Relaxed surfaces of TiMo2C2In2 (P63/mmc)

Miller indices refer to the conventional cell with roughly a = 3.1 Å, c = 24.8 Å. A slab's termination, or an adsorbate's site, needn't be the most stable one. Unless it was free, the lattice is the bulk crystal's, which may come from another functional.

A (0001) slab (4 C, 4 In, 4 Mo and 2 Ti atoms), relaxed in r2SCAN:
14
Lattice="3.0784 0 0 -1.5392 2.666 0 0 0 36.5865" pbc="T T F"
In 0 0 7.25
Mo 0 1.777 9.682
C 1.539 0.889 10.831
Ti 0 0 12.115
C 0 1.777 13.381
Mo 1.539 0.889 14.533
In 0 0 16.876
In 0 0 19.711
Mo 1.539 0.889 22.053
C 0 1.777 23.206
Ti 0 0 24.472
C 1.539 0.889 25.756
Mo 0 1.777 26.905
In 0 0 29.337

A (0001) slab with H added as an adsorbate (12 C, 1 H, 12 In, 12 Mo and 6 Ti atoms), relaxed in r2SCAN with the first 36 atoms held:
43
Lattice="0 5.3319 0 -4.6176 2.666 0 0 0 36.5865" pbc="T T F"
In 0 0 6
In -1.539 2.666 6
In -3.078 5.332 6
Mo -3.078 1.777 8.432
Mo 0 1.777 8.432
Mo -1.539 4.443 8.432
C -1.539 0.889 9.581
C -3.078 3.555 9.581
C 0 3.555 9.581
Ti 0 0 10.865
Ti -1.539 2.666 10.865
Ti -3.078 5.332 10.865
C -3.078 1.777 12.131
C 0 1.777 12.131
C -1.539 4.443 12.131
Mo -1.539 0.889 13.283
Mo -3.078 3.555 13.283
Mo 0 3.555 13.283
In 0 0 15.626
In -1.539 2.666 15.626
In -3.078 5.332 15.626
In 0 0 18.461
In -1.539 2.666 18.461
In -3.078 5.332 18.461
Mo -1.539 0.889 20.803
Mo -3.078 3.555 20.803
Mo 0 3.555 20.803
C -3.078 1.777 21.956
C 0 1.777 21.956
C -1.539 4.443 21.956
Ti 0 0 23.222
Ti -1.539 2.666 23.222
Ti -3.078 5.332 23.222
C -1.539 0.889 24.506
C -3.078 3.555 24.506
C 0 3.555 24.506
Mo -4.608 4.437 25.66
Mo -1.539 4.455 25.66
Mo -3.088 7.103 25.66
In 0 0 28.032
In -3.078 5.332 28.032
In -1.539 2.666 28.062
H -1.539 2.666 29.788

A (0001) slab with H added as an adsorbate (12 C, 1 H, 12 In, 12 Mo and 6 Ti atoms), relaxed in r2SCAN with the first 36 atoms held:
43
Lattice="0 5.3319 0 -4.6176 2.666 0 0 0 36.5865" pbc="T T F"
In 0 0 6
In -1.539 2.666 6
In -3.078 5.332 6
Mo -3.078 1.777 8.432
Mo 0 1.777 8.432
Mo -1.539 4.443 8.432
C -1.539 0.889 9.581
C -3.078 3.555 9.581
C 0 3.555 9.581
Ti 0 0 10.865
Ti -1.539 2.666 10.865
Ti -3.078 5.332 10.865
C -3.078 1.777 12.131
C 0 1.777 12.131
C -1.539 4.443 12.131
Mo -1.539 0.889 13.283
Mo -3.078 3.555 13.283
Mo 0 3.555 13.283
In 0 0 15.626
In -1.539 2.666 15.626
In -3.078 5.332 15.626
In 0 0 18.461
In -1.539 2.666 18.461
In -3.078 5.332 18.461
Mo -1.539 0.889 20.803
Mo -3.078 3.555 20.803
Mo 0 3.555 20.803
C -3.078 1.777 21.956
C 0 1.777 21.956
C -1.539 4.443 21.956
Ti 0 0 23.222
Ti -1.539 2.666 23.222
Ti -3.078 5.332 23.222
C -1.539 0.889 24.506
C -3.078 3.555 24.506
C 0 3.555 24.506
Mo -3.067 1.771 25.649
Mo -0.011 1.771 25.649
Mo -1.539 4.456 25.649
In -4.6 2.656 28.09
In -1.539 2.686 28.09
In -3.096 5.322 28.09
H -1.539 0.889 29.226
